Relaxed point defects in Zr3N4 (I-43d)

Each is one defect in a periodic cell, named by the atoms that it adds and removes. Nearby atoms may have rearranged, and its site needn't be the most stable one. Unless it was free, the lattice is the bulk crystal's, which may come from another functional.

One N vacancy (N31Zr24, charge +3), loosely relaxed in r2SCAN:
55
Lattice="-6.7766 -6.7766 0 -6.7766 0 -6.7766 0 -6.7766 -6.7766" pbc="T T T"
N -8.915 -8.006 -12.343
Zr -9.311 -10.16 -11.838
N -11.423 -11.433 -11.436
N -6.308 -7.14 -10.863
Zr -6.767 -5.006 -10.927
N -7.224 -9.698 -10.606
Zr -11.84 -9.303 -10.154
Zr -8.464 -7.597 -10.202
N -9.718 -9.72 -9.724
N -3.839 -7.25 -9.653
N -10.6 -7.221 -9.71
Zr -10.167 -11.838 -9.323
N -8.008 -12.333 -8.924
N -8.003 -5.531 -8.91
N -5.549 -4.621 -8.939
Zr -7.604 -10.189 -8.464
Zr -5.932 -6.793 -8.474
Zr -7.617 -3.382 -8.48
N -12.344 -8.925 -8.008
N -5.533 -8.908 -8.007
N -8.023 -8.02 -8.022
Zr -3.376 -8.47 -7.619
Zr -10.201 -8.448 -7.589
N -9.658 -3.839 -7.252
N -9.705 -10.598 -7.224
N -3.855 -6.283 -7.231
N -10.892 -6.317 -7.146
Zr -5.007 -10.939 -6.79
Zr -1.84 -5.956 -6.768
Zr -8.465 -5.944 -6.783
Zr -5.052 -4.253 -6.793
N -7.137 -10.875 -6.332
N -6.346 -6.336 -6.341
N -7.23 -3.844 -6.295
Zr -6.768 -1.835 -5.973
Zr -6.777 -8.487 -5.942
N -4.621 -8.923 -5.55
N -8.908 -8 -5.537
N -4.608 -2.144 -5.535
Zr -4.257 -6.787 -5.055
Zr -2.548 -3.397 -5.063
Zr -10.924 -6.775 -5.008
N -8.928 -5.547 -4.625
N -2.145 -5.532 -4.615
N -4.62 -4.621 -4.629
Zr -6.787 -5.041 -4.25
N -7.242 -9.652 -3.861
N -6.281 -7.218 -3.848
Zr -8.482 -7.621 -3.393
Zr -5.067 -2.552 -3.396
N -2.905 -2.909 -2.917
Zr -3.397 -5.071 -2.566
N -5.531 -4.612 -2.165
Zr -5.969 -6.757 -1.831
N -1.152 -1.148 -1.152

One N vacancy (N31Zr24, charge -3), loosely relaxed in r2SCAN:
55
Lattice="-6.7766 -6.7766 0 -6.7766 0 -6.7766 0 -6.7766 -6.7766" pbc="T T T"
N -8.94 -8.058 -12.326
Zr -9.329 -10.182 -11.812
N -11.375 -11.399 -11.436
Zr -6.771 -5.076 -11.025
N -6.296 -7.186 -10.733
N -7.263 -9.685 -10.573
Zr -11.903 -9.277 -10.166
Zr -8.404 -7.672 -10.178
N -9.786 -9.705 -9.745
N -10.564 -7.239 -9.745
N -3.838 -7.237 -9.666
Zr -10.137 -11.842 -9.279
N -8.027 -12.366 -8.952
N -5.544 -4.625 -8.955
N -8.007 -5.541 -8.946
Zr -5.921 -6.774 -8.483
Zr -7.632 -3.38 -8.471
Zr -7.531 -10.267 -8.274
N -12.315 -8.935 -8.011
N -5.554 -8.901 -7.996
N -8.02 -8 -8.045
Zr -10.155 -8.458 -7.675
Zr -3.379 -8.474 -7.643
N -3.912 -6.272 -7.253
N -9.603 -3.882 -7.258
N -9.609 -10.587 -7.212
N -10.744 -6.328 -7.187
Zr -4.968 -10.862 -6.793
Zr -1.755 -6.112 -6.767
Zr -8.459 -5.895 -6.802
Zr -5.064 -4.244 -6.819
N -6.786 -11.835 -6.59
N -6.341 -6.315 -6.356
N -7.207 -3.888 -6.301
Zr -6.775 -8.39 -5.969
Zr -6.763 -1.809 -5.927
N -4.627 -8.898 -5.56
N -8.94 -8.006 -5.543
N -4.626 -2.153 -5.512
Zr -4.238 -6.769 -5.061
Zr -2.639 -3.352 -5.068
Zr -10.902 -6.801 -5.035
N -8.91 -5.541 -4.613
N -2.169 -5.526 -4.647
N -4.64 -4.628 -4.64
Zr -6.777 -5.057 -4.168
N -7.253 -9.736 -3.984
N -6.294 -7.206 -3.805
Zr -8.429 -7.609 -3.403
Zr -5.081 -2.553 -3.367
N -2.918 -2.932 -2.905
Zr -3.393 -5.12 -2.551
N -5.495 -4.571 -2.191
Zr -6.009 -6.695 -1.506
N -1.219 -1.254 -1.225

One N vacancy (N31Zr24, charge +1), loosely relaxed in r2SCAN:
55
Lattice="-6.7766 -6.7766 0 -6.7766 0 -6.7766 0 -6.7766 -6.7766" pbc="T T T"
N -8.905 -8.008 -12.318
Zr -9.308 -10.166 -11.855
N -11.432 -11.438 -11.447
Zr -6.77 -5.04 -10.944
N -6.326 -7.197 -10.727
N -7.222 -9.716 -10.613
Zr -11.847 -9.301 -10.161
Zr -8.473 -7.608 -10.185
N -9.723 -9.727 -9.731
N -10.615 -7.223 -9.724
N -3.832 -7.233 -9.688
Zr -10.165 -11.852 -9.323
N -8.012 -12.31 -8.906
N -8.01 -5.535 -8.908
N -5.53 -4.637 -8.936
Zr -7.62 -10.171 -8.465
Zr -5.928 -6.784 -8.477
Zr -7.63 -3.375 -8.461
N -12.315 -8.916 -8.012
N -5.527 -8.914 -8.026
N -8.024 -8.025 -8.027
Zr -10.183 -8.458 -7.596
Zr -3.383 -8.462 -7.629
N -9.712 -10.604 -7.222
N -10.721 -6.324 -7.196
N -3.826 -6.306 -7.221
N -9.691 -3.827 -7.236
Zr -5.056 -10.971 -6.79
Zr -8.474 -5.939 -6.786
Zr -1.744 -5.937 -6.785
Zr -5.075 -4.239 -6.786
N -7.187 -10.706 -6.342
N -6.336 -6.335 -6.343
N -7.222 -3.823 -6.32
Zr -6.776 -8.477 -5.934
Zr -6.788 -1.735 -5.942
N -4.633 -8.915 -5.53
N -8.914 -8.011 -5.54
N -4.624 -2.122 -5.534
Zr -4.238 -6.775 -5.077
Zr -2.53 -3.392 -5.076
Zr -10.955 -6.78 -5.047
N -8.922 -5.527 -4.631
N -2.123 -5.525 -4.628
N -4.631 -4.632 -4.644
Zr -6.782 -5.062 -4.232
N -7.23 -9.682 -3.849
N -6.322 -7.208 -3.831
Zr -8.465 -7.629 -3.386
Zr -5.078 -2.543 -3.391
N -2.94 -2.946 -2.944
Zr -3.396 -5.078 -2.552
N -5.528 -4.639 -2.145
Zr -5.937 -6.785 -1.742
N -1.234 -1.237 -1.243

One N vacancy (N31Zr24, charge +2, atomic moments summing to 0.5 μB), loosely relaxed in r2SCAN:
55
Lattice="-6.7766 -6.7766 0 -6.7766 0 -6.7766 0 -6.7766 -6.7766" pbc="T T T"
N -8.907 -8.006 -12.331
Zr -9.307 -10.162 -11.851
N -11.438 -11.446 -11.451
Zr -6.773 -5.019 -10.928
N -6.317 -7.165 -10.771
N -7.224 -9.707 -10.614
Zr -11.847 -9.3 -10.157
Zr -8.469 -7.603 -10.193
N -9.724 -9.729 -9.732
N -10.61 -7.223 -9.719
N -3.831 -7.243 -9.671
Zr -10.164 -11.85 -9.319
N -8.007 -12.324 -8.91
N -8.012 -5.532 -8.909
N -5.534 -4.631 -8.937
Zr -7.613 -10.18 -8.464
Zr -5.93 -6.79 -8.474
Zr -7.624 -3.379 -8.472
N -12.329 -8.918 -8.008
N -5.531 -8.91 -8.021
N -8.026 -8.024 -8.028
Zr -10.193 -8.453 -7.593
Zr -3.382 -8.469 -7.624
N -9.709 -10.604 -7.224
N -10.783 -6.318 -7.169
N -3.834 -6.299 -7.224
N -9.675 -3.829 -7.244
Zr -5.027 -10.948 -6.794
Zr -1.779 -5.953 -6.778
Zr -8.469 -5.94 -6.786
Zr -5.064 -4.245 -6.789
N -7.159 -10.761 -6.337
N -6.34 -6.334 -6.342
N -7.224 -3.827 -6.311
Zr -6.779 -1.769 -5.96
Zr -6.779 -8.482 -5.94
N -4.629 -8.919 -5.536
N -8.909 -8.009 -5.539
N -4.62 -2.127 -5.534
Zr -4.25 -6.781 -5.065
Zr -2.538 -3.396 -5.074
Zr -10.932 -6.782 -5.022
N -8.924 -5.533 -4.629
N -2.127 -5.527 -4.627
N -4.627 -4.628 -4.638
Zr -6.785 -5.052 -4.241
N -7.235 -9.668 -3.849
N -6.305 -7.211 -3.835
Zr -8.475 -7.626 -3.389
Zr -5.075 -2.547 -3.395
N -2.929 -2.935 -2.937
Zr -3.396 -5.078 -2.557
N -5.53 -4.631 -2.148
Zr -5.955 -6.773 -1.774
N -1.213 -1.215 -1.218

One N vacancy (N31Zr24, charge -2, atomic moments summing to 0.7 μB), loosely relaxed in r2SCAN:
55
Lattice="-6.7766 -6.7766 0 -6.7766 0 -6.7766 0 -6.7766 -6.7766" pbc="T T T"
N -8.93 -8.045 -12.324
Zr -9.303 -10.17 -11.816
N -11.364 -11.406 -11.423
Zr -6.78 -5.083 -11.015
N -6.3 -7.19 -10.76
N -7.264 -9.699 -10.562
Zr -11.9 -9.3 -10.18
Zr -8.427 -7.664 -10.164
N -9.777 -9.705 -9.742
N -10.581 -7.235 -9.73
N -3.836 -7.241 -9.665
Zr -10.141 -11.829 -9.29
N -5.544 -4.627 -8.955
N -8.024 -12.371 -8.934
N -8.011 -5.535 -8.944
Zr -5.92 -6.778 -8.485
Zr -7.636 -3.38 -8.474
Zr -7.524 -10.266 -8.293
N -12.303 -8.938 -8.016
N -5.56 -8.924 -7.998
N -8.008 -7.998 -8.045
Zr -10.16 -8.47 -7.656
Zr -3.387 -8.472 -7.656
N -3.91 -6.281 -7.255
N -9.589 -3.872 -7.255
N -9.597 -10.596 -7.205
N -10.746 -6.329 -7.18
Zr -4.96 -10.878 -6.783
Zr -1.777 -6.089 -6.762
Zr -8.474 -5.902 -6.805
Zr -5.074 -4.253 -6.814
N -6.793 -11.786 -6.505
N -6.345 -6.321 -6.358
N -7.188 -3.864 -6.294
Zr -6.779 -8.39 -5.987
Zr -6.762 -1.776 -5.949
N -4.634 -8.903 -5.561
N -8.938 -8.007 -5.544
N -4.623 -2.148 -5.522
Zr -4.25 -6.778 -5.064
Zr -2.636 -3.351 -5.063
Zr -10.901 -6.795 -5.028
N -8.899 -5.544 -4.62
N -2.183 -5.533 -4.634
N -4.643 -4.624 -4.637
Zr -6.776 -5.058 -4.18
N -7.257 -9.746 -3.974
N -6.299 -7.208 -3.805
Zr -8.435 -7.606 -3.403
Zr -5.087 -2.549 -3.384
N -2.926 -2.925 -2.907
Zr -3.39 -5.104 -2.571
N -5.496 -4.591 -2.177
Zr -5.974 -6.71 -1.583
N -1.217 -1.262 -1.221

One Zr vacancy (N32Zr23, charge -4), loosely relaxed in r2SCAN:
55
Lattice="-6.7766 -6.7766 0 -6.7766 0 -6.7766 0 -6.7766 -6.7766" pbc="T T T"
N -13.206 -13.097 -13.188
N -8.871 -8.029 -12.324
Zr -9.268 -10.137 -11.867
N -11.372 -11.291 -11.383
Zr -6.638 -5.147 -11.051
N -7.168 -9.695 -10.584
N -6.427 -7.232 -10.533
Zr -11.845 -9.309 -10.183
Zr -8.509 -7.651 -10.153
N -10.623 -7.219 -9.77
N -9.695 -9.714 -9.741
N -3.873 -7.245 -9.609
Zr -10.236 -11.905 -9.487
N -8.069 -12.277 -8.934
N -5.523 -4.655 -8.91
N -8.068 -5.518 -8.836
Zr -7.629 -10.164 -8.469
Zr -7.629 -3.387 -8.47
Zr -5.991 -6.76 -8.442
N -12.299 -8.895 -8.029
N -5.543 -8.889 -8.023
N -8.068 -8.051 -8.009
Zr -3.417 -8.45 -7.598
Zr -10.236 -8.416 -7.452
N -10.652 -6.304 -7.334
N -9.698 -10.611 -7.2
N -3.848 -6.33 -7.174
N -9.73 -3.822 -7.2
Zr -1.736 -5.899 -6.79
Zr -5.072 -4.242 -6.758
Zr -5.022 -11.199 -6.738
Zr -8.615 -5.968 -6.703
N -7.17 -10.635 -6.355
N -6.373 -6.322 -6.333
N -7.181 -3.765 -6.334
Zr -6.749 -8.505 -5.963
Zr -6.639 -1.629 -5.889
N -4.595 -2.259 -5.56
N -4.623 -8.862 -5.522
N -8.818 -8.102 -5.545
Zr -4.25 -6.774 -5.084
Zr -2.49 -3.413 -5.072
N -2.094 -5.52 -4.618
N -8.817 -5.449 -4.62
N -4.622 -4.687 -4.643
Zr -6.746 -5.048 -4.203
N -7.177 -9.788 -3.828
N -6.371 -7.232 -3.834
Zr -8.612 -7.584 -3.463
Zr -5.019 -2.35 -3.426
N -2.952 -2.95 -2.964
Zr -3.415 -5.098 -2.568
N -5.542 -4.662 -2.142
Zr -5.991 -6.79 -1.728
N -1.292 -1.256 -1.329

One interstitial Zr atom (N32Zr25, charge +4), loosely relaxed in r2SCAN:
57
Lattice="-6.7766 -6.7766 0 -6.7766 0 -6.7766 0 -6.7766 -6.7766" pbc="T T T"
N -13.081 -13.089 -13.096
N -8.849 -7.981 -12.122
Zr -9.366 -10.278 -12.02
N -11.322 -11.391 -11.468
Zr -6.544 -4.817 -11.076
N -7.063 -9.938 -10.615
N -6.451 -7.232 -10.571
Zr -8.502 -6.484 -10.446
Zr -11.846 -9.208 -10.147
Zr -8.372 -8.684 -9.993
N -9.875 -9.891 -9.768
N -10.432 -7.145 -9.787
N -3.871 -7.221 -9.736
Zr -10.202 -11.909 -9.296
N -8.01 -12.335 -8.911
N -5.528 -4.611 -8.939
N -8.064 -5.343 -8.834
Zr -5.965 -6.766 -8.51
Zr -7.609 -3.309 -8.448
Zr -7.468 -10.368 -8.219
N -12.273 -8.866 -8.032
N -5.528 -8.898 -8.038
N -8.008 -8.075 -8.035
Zr -3.447 -8.426 -7.674
Zr -10.172 -8.432 -7.597
N -9.747 -3.784 -7.274
N -9.71 -10.576 -7.218
N -10.602 -6.294 -7.242
N -3.833 -6.316 -7.217
Zr -5.017 -10.995 -6.752
Zr -1.713 -5.976 -6.822
Zr -8.448 -5.934 -6.796
Zr -5.077 -4.22 -6.782
N -7.08 -10.58 -6.267
N -6.327 -6.318 -6.341
N -7.24 -3.8 -6.342
Zr -6.749 -8.425 -5.926
Zr -6.773 -1.641 -5.936
N -4.612 -8.889 -5.557
N -8.908 -7.947 -5.566
N -4.633 -2.096 -5.534
Zr -10.965 -6.776 -5.11
Zr -4.319 -6.777 -5.119
Zr -2.621 -3.217 -5.122
N -2.026 -5.155 -4.91
N -8.898 -5.531 -4.655
N -4.625 -4.628 -4.621
Zr -6.752 -5.16 -4.273
N -7.195 -9.627 -3.834
N -6.261 -7.226 -3.813
Zr -8.452 -7.601 -3.371
Zr -5.088 -2.477 -3.407
N -2.951 -2.88 -2.941
Zr -3.566 -4.9 -2.428
N -5.569 -4.623 -2.049
Zr -5.947 -6.765 -1.638
N -1.265 -1.203 -1.19

One interstitial Zr atom (N32Zr25, charge +3, atomic moments summing to 0.8 μB), loosely relaxed in r2SCAN:
57
Lattice="-6.7766 -6.7766 0 -6.7766 0 -6.7766 0 -6.7766 -6.7766" pbc="T T T"
N -13.097 -13.091 -13.095
N -8.862 -8.006 -12.16
Zr -9.397 -10.253 -12.02
N -11.355 -11.4 -11.484
Zr -6.559 -4.812 -11.083
N -7.042 -9.906 -10.593
N -6.426 -7.241 -10.577
Zr -8.47 -6.545 -10.481
Zr -11.878 -9.189 -10.153
N -9.967 -9.906 -9.851
Zr -8.438 -8.72 -9.908
N -10.417 -7.159 -9.782
N -3.858 -7.209 -9.733
Zr -10.182 -11.886 -9.289
N -8.004 -12.318 -8.912
N -8.061 -5.366 -8.851
N -5.534 -4.62 -8.927
Zr -5.953 -6.761 -8.509
Zr -7.617 -3.316 -8.447
Zr -7.353 -10.355 -8.253
N -12.274 -8.862 -8.025
N -5.496 -8.915 -8.043
N -7.97 -8.099 -7.974
Zr -3.426 -8.419 -7.666
Zr -10.19 -8.431 -7.56
N -9.74 -3.79 -7.281
N -9.723 -10.568 -7.231
N -10.601 -6.296 -7.228
N -3.83 -6.314 -7.215
Zr -5.019 -11.002 -6.765
Zr -8.444 -5.929 -6.787
Zr -1.708 -5.941 -6.822
Zr -5.081 -4.217 -6.786
N -6.325 -6.313 -6.345
N -7.238 -3.795 -6.34
N -7.111 -10.576 -6.229
Zr -6.769 -8.437 -5.933
Zr -6.793 -1.656 -5.914
N -4.624 -8.881 -5.564
N -8.911 -7.934 -5.555
N -4.62 -2.088 -5.54
Zr -10.973 -6.762 -5.101
Zr -4.318 -6.764 -5.123
Zr -2.601 -3.225 -5.128
N -2.084 -5.181 -4.894
N -8.899 -5.513 -4.657
N -4.632 -4.619 -4.632
Zr -6.756 -5.132 -4.262
N -7.211 -9.619 -3.824
N -6.262 -7.206 -3.811
Zr -8.447 -7.596 -3.373
Zr -5.068 -2.477 -3.416
N -2.938 -2.883 -2.942
Zr -3.53 -4.917 -2.442
N -5.528 -4.655 -2.07
Zr -5.952 -6.763 -1.636
N -1.259 -1.202 -1.208

N in place of one Zr atom (N33Zr23, charge +1), loosely relaxed in r2SCAN:
56
Lattice="-6.7766 -6.7766 0 -6.7766 0 -6.7766 0 -6.7766 -6.7766" pbc="T T T"
N -13.202 -13.1 -13.193
N -8.904 -8.044 -12.348
Zr -9.246 -10.08 -11.895
N -11.212 -11.734 -11.476
N -10.339 -12.691 -11.161
Zr -6.793 -5.187 -11.046
N -7.253 -9.755 -10.604
N -6.433 -7.257 -10.545
N -3.753 -6.844 -10.252
Zr -11.865 -9.215 -10.112
Zr -8.541 -7.68 -10.124
N -9.741 -9.748 -9.755
N -10.664 -7.228 -9.815
Zr -10.175 -11.696 -9.075
N -8.041 -12.305 -8.972
N -8.055 -5.521 -8.933
N -5.536 -4.604 -8.928
Zr -7.6 -10.168 -8.456
Zr -7.621 -3.395 -8.466
Zr -6.016 -6.758 -8.448
N -5.485 -8.821 -8.102
N -12.346 -8.887 -7.958
N -8.071 -8.045 -8.006
Zr -3.401 -8.585 -7.574
Zr -10.255 -8.415 -7.362
N -10.662 -6.301 -7.403
N -3.87 -6.415 -7.335
N -9.723 -10.666 -7.2
N -9.701 -3.882 -7.217
Zr -8.568 -5.954 -6.87
Zr -5.036 -11.214 -6.818
Zr -1.721 -5.985 -6.792
Zr -5.153 -4.23 -6.729
N -7.145 -10.656 -6.353
N -6.37 -6.328 -6.319
N -7.248 -3.846 -6.27
Zr -6.755 -8.534 -5.953
Zr -6.65 -1.599 -5.898
N -8.825 -8.156 -5.551
N -4.611 -9.035 -5.488
N -4.615 -2.286 -5.543
Zr -4.28 -6.8 -5.129
Zr -2.541 -3.404 -5.075
N -9.028 -5.609 -4.711
N -2.14 -5.561 -4.654
N -4.678 -4.714 -4.616
Zr -6.776 -5.091 -4.244
N -6.359 -7.259 -3.87
N -7.182 -9.785 -3.816
Zr -5.122 -2.504 -3.457
Zr -8.446 -7.682 -3.436
N -3.02 -2.841 -2.95
Zr -3.43 -5.103 -2.619
N -5.555 -4.623 -2.149
Zr -5.985 -6.782 -1.712
N -1.317 -1.27 -1.323

N in place of one Zr atom (N33Zr23, charge -1), loosely relaxed in r2SCAN:
56
Lattice="-6.7766 -6.7766 0 -6.7766 0 -6.7766 0 -6.7766 -6.7766" pbc="T T T"
N -13.194 -13.089 -13.191
N -8.894 -8.017 -12.334
Zr -9.253 -10.132 -11.873
N -11.381 -11.229 -11.346
Zr -6.703 -5.133 -11.025
N -7.239 -9.732 -10.611
N -6.44 -7.237 -10.531
Zr -11.866 -9.266 -10.198
Zr -8.526 -7.664 -10.145
N -3.93 -7.155 -10.132
N -10.642 -7.205 -9.801
N -9.694 -9.7 -9.713
Zr -10.174 -11.721 -9.387
N -8.053 -12.314 -8.966
N -8.076 -5.518 -8.864
N -5.546 -4.652 -8.924
Zr -7.626 -10.187 -8.442
Zr -6.094 -6.735 -8.411
Zr -7.624 -3.399 -8.44
N -5.506 -8.806 -8.111
N -12.313 -8.892 -8.012
N -8.057 -8.046 -7.994
Zr -3.429 -8.557 -7.549
Zr -10.234 -8.44 -7.444
N -3.875 -6.399 -7.371
N -10.678 -6.31 -7.384
N -9.704 -10.662 -7.243
N -9.717 -3.887 -7.179
Zr -1.747 -5.964 -6.825
Zr -5.098 -4.239 -6.779
Zr -5.014 -11.272 -6.687
Zr -8.616 -5.966 -6.725
N -7.156 -10.633 -6.366
N -6.373 -6.299 -6.31
N -7.193 -3.762 -6.328
Zr -6.732 -8.523 -5.999
Zr -6.635 -1.61 -5.886
N -4.617 -8.86 -5.564
N -8.829 -8.116 -5.565
N -4.595 -2.29 -5.558
Zr -4.235 -6.762 -5.115
Zr -2.54 -3.42 -5.076
N -8.828 -5.455 -4.641
N -2.12 -5.532 -4.645
N -4.627 -4.669 -4.646
N -10.584 -6.792 -4.461
Zr -6.766 -5.062 -4.239
N -6.329 -7.251 -3.861
N -7.222 -9.723 -3.822
Zr -8.354 -7.656 -3.473
Zr -5.143 -2.57 -3.417
N -3.006 -2.871 -2.931
Zr -3.408 -5.09 -2.573
N -5.555 -4.608 -2.179
Zr -5.938 -6.765 -1.709
N -1.33 -1.259 -1.33

N in place of one Zr atom (N33Zr23, charge -3), loosely relaxed in r2SCAN:
56
Lattice="-6.7766 -6.7766 0 -6.7766 0 -6.7766 0 -6.7766 -6.7766" pbc="T T T"
N -13.245 -13.068 -13.198
N -8.912 -8.004 -12.312
Zr -9.324 -10.144 -11.846
N -11.35 -11.275 -11.382
Zr -6.609 -5.154 -11.051
N -7.125 -9.65 -10.613
N -6.465 -7.168 -10.452
Zr -11.866 -9.304 -10.177
Zr -8.502 -7.607 -10.163
N -9.688 -9.675 -9.719
N -10.625 -7.208 -9.73
Zr -10.222 -11.91 -9.502
N -3.839 -7.229 -9.527
N -8.051 -12.265 -8.949
N -5.527 -4.659 -8.943
N -8.098 -5.5 -8.798
Zr -7.601 -10.158 -8.485
Zr -7.633 -3.406 -8.47
Zr -6.015 -6.73 -8.419
N -12.274 -8.905 -8.021
N -5.534 -8.864 -8.01
N -8.042 -8.033 -8.034
Zr -10.159 -8.43 -7.638
Zr -3.398 -8.418 -7.549
N -10.657 -6.324 -7.311
N -9.655 -10.607 -7.235
N -9.75 -3.818 -7.188
N -3.856 -6.302 -7.132
Zr -1.738 -5.845 -6.809
Zr -5.035 -4.297 -6.82
Zr -5.03 -11.209 -6.74
Zr -8.635 -5.964 -6.678
N -7.166 -10.606 -6.359
N -7.175 -3.784 -6.354
N -6.372 -6.306 -6.314
Zr -6.738 -8.473 -5.951
Zr -6.838 -1.646 -5.967
N -4.344 -2.501 -5.606
N -4.611 -8.844 -5.508
N -8.797 -8.087 -5.534
N -4.818 -1.347 -5.317
Zr -4.262 -6.759 -5.051
Zr -2.377 -3.425 -5.054
N -4.628 -4.643 -4.664
N -2.079 -5.525 -4.592
N -8.825 -5.429 -4.603
Zr -6.747 -5.012 -4.214
N -7.171 -9.785 -3.832
N -6.356 -7.219 -3.828
Zr -8.586 -7.579 -3.444
Zr -5 -2.271 -3.303
N -2.921 -2.931 -2.956
Zr -3.413 -5.058 -2.555
N -5.534 -4.64 -2.131
Zr -5.966 -6.788 -1.709
N -1.273 -1.254 -1.286

N in place of one Zr atom (N33Zr23, charge -5), loosely relaxed in r2SCAN:
56
Lattice="-6.7766 -6.7766 0 -6.7766 0 -6.7766 0 -6.7766 -6.7766" pbc="T T T"
N -13.211 -13.097 -13.221
N -8.849 -8.028 -12.338
Zr -9.259 -10.108 -11.914
N -11.423 -11.246 -11.441
Zr -6.679 -5.128 -11.083
N -7.147 -9.669 -10.619
N -6.444 -7.191 -10.54
Zr -11.84 -9.302 -10.205
Zr -8.511 -7.641 -10.183
N -9.706 -9.734 -9.778
N -10.614 -7.217 -9.772
Zr -10.273 -11.949 -9.732
N -4.023 -7.222 -9.295
N -8.121 -12.306 -9.012
N -5.526 -4.666 -8.966
N -8.095 -5.503 -8.861
Zr -7.638 -10.172 -8.521
Zr -7.626 -3.385 -8.483
Zr -6.067 -6.751 -8.423
N -12.293 -8.893 -8.074
N -8.067 -8.052 -8.063
N -5.599 -8.957 -7.992
Zr -3.44 -8.478 -7.556
Zr -10.231 -8.436 -7.489
N -10.661 -6.306 -7.356
N -9.678 -10.608 -7.21
N -9.739 -3.835 -7.223
N -3.833 -6.352 -7.07
Zr -5.053 -11.19 -6.793
Zr -1.754 -5.887 -6.829
Zr -5.027 -4.272 -6.818
Zr -8.627 -5.952 -6.733
N -7.198 -10.658 -6.37
N -7.147 -3.753 -6.408
N -6.394 -6.306 -6.345
Zr -6.745 -8.52 -6.013
Zr -6.662 -1.646 -5.972
N -4.603 -2.318 -5.662
N -8.779 -8.119 -5.609
N -4.62 -8.848 -5.536
Zr -4.283 -6.767 -5.066
Zr -2.501 -3.402 -5.113
N -8.755 -5.337 -4.736
N -4.62 -4.677 -4.66
N -2.099 -5.512 -4.631
Zr -6.727 -5.017 -4.237
N -6.361 -7.229 -3.869
N -3.762 -0.375 -3.901
N -7.198 -9.763 -3.847
Zr -8.538 -7.639 -3.463
Zr -4.983 -2.173 -3.518
N -2.97 -2.896 -2.974
Zr -3.439 -5.055 -2.596
N -5.575 -4.709 -2.155
Zr -5.992 -6.793 -1.753
N -1.28 -1.274 -1.299

N in place of one Zr atom (N33Zr23, charge -2, atomic moments summing to 0.7 μB), loosely relaxed in r2SCAN:
56
Lattice="-6.7766 -6.7766 0 -6.7766 0 -6.7766 0 -6.7766 -6.7766" pbc="T T T"
N -13.23 -13.066 -13.189
N -8.903 -8.004 -12.317
Zr -9.318 -10.156 -11.847
N -11.36 -11.284 -11.376
Zr -6.62 -5.161 -11.045
N -7.159 -9.664 -10.615
N -6.438 -7.212 -10.475
Zr -11.866 -9.306 -10.188
Zr -8.49 -7.616 -10.16
N -9.692 -9.68 -9.712
N -10.62 -7.212 -9.74
Zr -10.239 -11.934 -9.511
N -3.868 -7.271 -9.543
N -8.067 -12.276 -8.945
N -5.53 -4.668 -8.932
N -8.08 -5.515 -8.805
Zr -7.629 -10.177 -8.475
Zr -7.627 -3.409 -8.47
Zr -6.018 -6.731 -8.413
N -12.266 -8.913 -8.012
N -5.547 -8.891 -7.998
N -8.029 -8.03 -8.035
Zr -10.139 -8.441 -7.699
Zr -3.39 -8.439 -7.549
N -10.662 -6.328 -7.336
N -9.681 -10.587 -7.198
N -9.736 -3.842 -7.185
N -3.852 -6.311 -7.149
Zr -1.742 -5.848 -6.812
Zr -5.047 -4.282 -6.817
Zr -5.022 -11.213 -6.74
Zr -8.635 -5.985 -6.672
N -7.177 -10.618 -6.356
N -6.362 -6.295 -6.311
N -7.147 -3.749 -6.344
Zr -6.726 -8.477 -5.957
Zr -6.867 -1.614 -5.933
N -4.372 -2.299 -5.596
N -4.602 -8.843 -5.508
N -8.785 -8.084 -5.532
N -4.72 -1.153 -5.328
Zr -4.257 -6.746 -5.058
Zr -2.37 -3.429 -5.059
N -4.621 -4.599 -4.668
N -2.092 -5.532 -4.589
N -8.833 -5.439 -4.604
Zr -6.747 -5.034 -4.223
N -7.173 -9.792 -3.835
N -6.352 -7.223 -3.828
Zr -8.583 -7.596 -3.443
Zr -5.067 -2.383 -3.236
N -2.933 -2.934 -2.967
Zr -3.396 -5.067 -2.558
N -5.544 -4.626 -2.154
Zr -5.962 -6.795 -1.715
N -1.266 -1.266 -1.27

N in place of one Zr atom (N33Zr23, charge -4, atomic moments summing to 0.8 μB), loosely relaxed in r2SCAN:
56
Lattice="-6.7766 -6.7766 0 -6.7766 0 -6.7766 0 -6.7766 -6.7766" pbc="T T T"
N -13.254 -13.059 -13.2
N -8.913 -8.004 -12.307
Zr -9.316 -10.142 -11.847
N -11.35 -11.281 -11.378
Zr -6.608 -5.147 -11.055
N -7.126 -9.645 -10.61
N -6.496 -7.142 -10.438
Zr -11.86 -9.302 -10.167
Zr -8.518 -7.614 -10.144
N -9.69 -9.686 -9.725
N -10.624 -7.212 -9.74
Zr -10.215 -11.907 -9.489
N -3.836 -7.222 -9.548
N -8.044 -12.273 -8.954
N -5.523 -4.656 -8.927
N -8.106 -5.49 -8.792
Zr -7.596 -10.153 -8.488
Zr -7.636 -3.403 -8.462
Zr -6.019 -6.739 -8.424
N -12.275 -8.897 -8.015
N -5.528 -8.87 -8.028
N -8.054 -8.041 -8.022
Zr -3.409 -8.424 -7.568
Zr -10.182 -8.435 -7.537
N -10.65 -6.291 -7.337
N -9.638 -10.645 -7.25
N -9.743 -3.8 -7.187
N -3.857 -6.312 -7.142
Zr -1.743 -5.845 -6.814
Zr -5.025 -4.301 -6.802
Zr -5.028 -11.184 -6.744
Zr -8.637 -5.954 -6.684
N -7.163 -10.597 -6.357
N -6.378 -6.31 -6.323
N -7.165 -3.775 -6.348
Zr -6.733 -8.472 -5.955
Zr -6.821 -1.634 -5.947
N -4.314 -2.507 -5.635
N -4.623 -8.862 -5.51
N -8.792 -8.071 -5.534
N -4.831 -1.332 -5.306
Zr -4.246 -6.772 -5.053
Zr -2.378 -3.422 -5.059
N -2.076 -5.516 -4.6
N -8.822 -5.426 -4.606
N -4.643 -4.72 -4.647
Zr -6.733 -5.023 -4.205
N -7.171 -9.785 -3.825
N -6.365 -7.227 -3.824
Zr -8.578 -7.577 -3.444
Zr -4.984 -2.239 -3.391
N -2.922 -2.932 -2.966
Zr -3.426 -5.068 -2.56
N -5.547 -4.657 -2.121
Zr -5.97 -6.784 -1.702
N -1.278 -1.255 -1.29
